Relaxed structures: Pm-3m VIr3(110) on Pnma GdScO3(100)

2 cells of VIr3(110) on 1 of GdScO3(100), with [1-10] along [001]; the film is strained by +4.1% and +1.5% in the plane and −1.1% along its normal. The learned potential PET-MAD placed the film on the substrate, for up to three pairs of terminations. DFT then relaxed up to 6 Å on each side of the interface, with the rest of the substrate held and the rest of the film rigid, and the same atoms of each slab alone.

The strained slab of Pm-3m VIr3(110) alone (30 Ir and 10 V atoms), relaxed in r2SCAN+rVV10:
40
Lattice="5.4513 0 0 0 7.9097 0 0 0 25.6" pbc="T T F"
V 1.779 0.005 7.048
Ir 4.503 0.003 6.998
V 1.779 3.959 7.048
Ir 4.503 3.957 6.998
Ir 0.438 1.98 8.017
Ir 3.116 1.98 8.017
Ir 0.438 5.935 8.017
Ir 3.116 5.935 8.017
Ir 1.776 0.004 9.453
V 4.505 0.005 9.471
Ir 1.777 3.959 9.453
V 4.505 3.962 9.472
Ir 0.409 1.982 10.749
Ir 3.146 1.982 10.749
Ir 0.409 5.936 10.749
Ir 3.146 5.936 10.749
V 1.778 0.004 12.09
Ir 4.503 0.006 12.09
V 1.778 3.958 12.09
Ir 4.503 3.96 12.09
Ir 0.416 1.982 13.418
Ir 3.141 1.981 13.419
Ir 0.416 5.937 13.418
Ir 3.141 5.936 13.419
Ir 1.777 0.006 14.733
Ir 1.777 3.961 14.733
V 4.507 0.003 14.789
V 4.507 3.958 14.789
Ir 0.402 1.978 16.056
Ir 3.152 1.983 16.058
Ir 0.402 5.933 16.056
Ir 3.152 5.937 16.058
Ir 4.504 0.005 17.372
Ir 4.504 3.96 17.372
V 1.785 0.009 17.532
V 1.785 3.964 17.532
Ir 0.481 1.983 18.615
Ir 3.08 1.981 18.619
Ir 0.481 5.938 18.615
Ir 3.08 5.936 18.619

The interface (14 Gd, 30 Ir, 42 O, 14 Sc and 10 V atoms), relaxed in r2SCAN+rVV10:
110
Lattice="5.4513 0 0 0 7.9097 0 0 0 46.08" pbc="T T F"
O 3.458 0.139 6.938
O 3.458 3.818 6.937
O 0.577 1.98 7.384
Gd 2.818 5.934 7.617
Sc 5.276 0.117 7.79
Sc 5.275 3.841 7.789
Gd 2.663 1.981 7.931
O 4.933 5.934 7.956
O 1.576 4.501 8.88
O 1.577 7.364 8.88
O 4.427 0.512 9.534
O 4.426 3.441 9.532
O 2.001 1.978 10.207
Gd 0.15 5.933 10.207
Sc 2.69 0.018 10.558
Sc 2.69 3.937 10.559
O 3.405 5.933 10.801
Gd 5.339 1.978 10.949
O 1.065 4.496 11.712
O 1.067 7.369 11.712
O 3.767 0.512 12.303
O 3.767 3.443 12.303
O 0.68 1.977 13.117
Gd 2.626 5.932 13.058
Sc 0 0 13.416
Sc 0 3.955 13.416
O 4.771 5.932 13.716
Gd 2.825 1.977 13.774
O 1.685 4.467 14.53
O 1.685 7.398 14.53
O 4.41 0.512 15.173
O 4.41 3.443 15.173
Gd 0.1 5.932 15.928
O 2.046 1.977 15.987
Sc 2.726 0 16.286
Sc 2.726 3.955 16.286
Gd 5.352 1.977 16.644
O 3.406 5.932 16.586
O 1.041 4.467 17.4
O 1.041 7.398 17.4
O 3.767 0.512 18.043
O 3.767 3.443 18.043
Gd 2.626 5.932 18.799
O 0.68 1.977 18.857
Sc 0 0 19.156
Sc 0 3.955 19.156
Gd 2.825 1.977 19.514
O 4.771 5.932 19.456
O 1.685 4.467 20.27
O 1.685 7.398 20.27
O 4.395 0.522 20.88
O 4.396 3.459 20.89
Gd 0.118 5.916 21.65
O 2.072 1.977 21.764
Sc 2.732 3.948 22.023
Sc 2.75 7.905 22.024
O 3.423 5.925 22.327
Gd 5.334 1.998 22.387
O 1.056 7.367 23.116
O 1.043 4.463 23.15
O 3.874 0.527 23.717
O 3.839 3.474 23.758
Gd 2.7 5.855 24.515
O 0.602 1.966 24.565
Sc 0.09 7.873 24.85
Sc 0.037 3.981 24.965
Gd 2.75 1.96 25.147
O 4.779 5.988 25.327
O 1.974 7.667 25.626
O 1.919 4.111 25.704
Ir 4.502 6.965 27.478
Ir 1.729 7.098 27.547
Ir 4.474 3.06 27.574
Ir 1.598 3.28 27.562
V 0.3 1.151 28.662
V 0.383 5.275 28.736
Ir 3.051 1.161 28.816
Ir 3.079 5.095 28.856
Ir 1.721 3.089 30.137
Ir 1.708 7.076 30.143
Ir 4.424 7.115 30.095
Ir 4.379 3.112 30.192
V 3.057 1.184 31.389
V 3.048 5.101 31.393
Ir 0.347 1.143 31.481
Ir 0.331 5.107 31.467
Ir 1.703 3.129 32.772
Ir 4.428 3.128 32.773
Ir 1.703 7.084 32.772
Ir 4.428 7.083 32.773
V 0.339 1.151 34.101
Ir 3.064 1.153 34.101
V 0.339 5.106 34.101
Ir 3.064 5.108 34.101
Ir 1.707 3.129 35.446
Ir 4.421 3.13 35.446
Ir 1.707 7.084 35.446
Ir 4.421 7.084 35.446
Ir 0.34 1.154 36.73
V 3.064 1.15 36.731
Ir 0.34 5.109 36.73
V 3.064 5.105 36.731
Ir 1.689 3.127 38.178
Ir 4.441 3.128 38.176
Ir 1.689 7.082 38.178
Ir 4.441 7.083 38.176
V 0.338 1.152 39.149
V 0.338 5.107 39.149
Ir 3.064 1.151 39.209
Ir 3.064 5.106 39.209

The strained slab of Pm-3m VIr3(110) alone (30 Ir and 10 V atoms), relaxed in r2SCAN+rVV10:
40
Lattice="5.4513 0 0 0 7.9097 0 0 0 25.6" pbc="T T F"
Ir 1.653 3.092 7
Ir 4.512 3.094 7
Ir 1.654 7.047 7
Ir 4.512 7.048 7
V 0.359 1.116 8.1
V 0.354 5.07 8.1
Ir 3.083 1.117 8.247
Ir 3.083 5.071 8.248
Ir 1.736 3.094 9.555
Ir 4.429 3.093 9.555
Ir 1.736 7.049 9.555
Ir 4.429 7.048 9.555
V 3.082 1.115 10.832
V 3.084 5.07 10.832
Ir 0.356 1.117 10.899
Ir 0.356 5.072 10.899
Ir 1.72 3.094 12.18
Ir 4.445 3.093 12.181
Ir 1.72 7.049 12.18
Ir 4.445 7.048 12.181
V 0.356 1.116 13.51
Ir 3.081 1.118 13.509
V 0.356 5.07 13.51
Ir 3.081 5.073 13.509
Ir 1.724 3.094 14.854
Ir 4.438 3.094 14.854
Ir 1.724 7.049 14.854
Ir 4.438 7.049 14.854
Ir 0.357 1.119 16.138
V 3.081 1.115 16.14
Ir 0.357 5.074 16.138
V 3.081 5.07 16.14
Ir 1.706 3.092 17.586
Ir 4.458 3.093 17.584
Ir 1.706 7.047 17.586
Ir 4.458 7.048 17.584
V 0.355 1.117 18.557
Ir 3.081 1.116 18.618
V 0.355 5.071 18.557
Ir 3.081 5.071 18.618
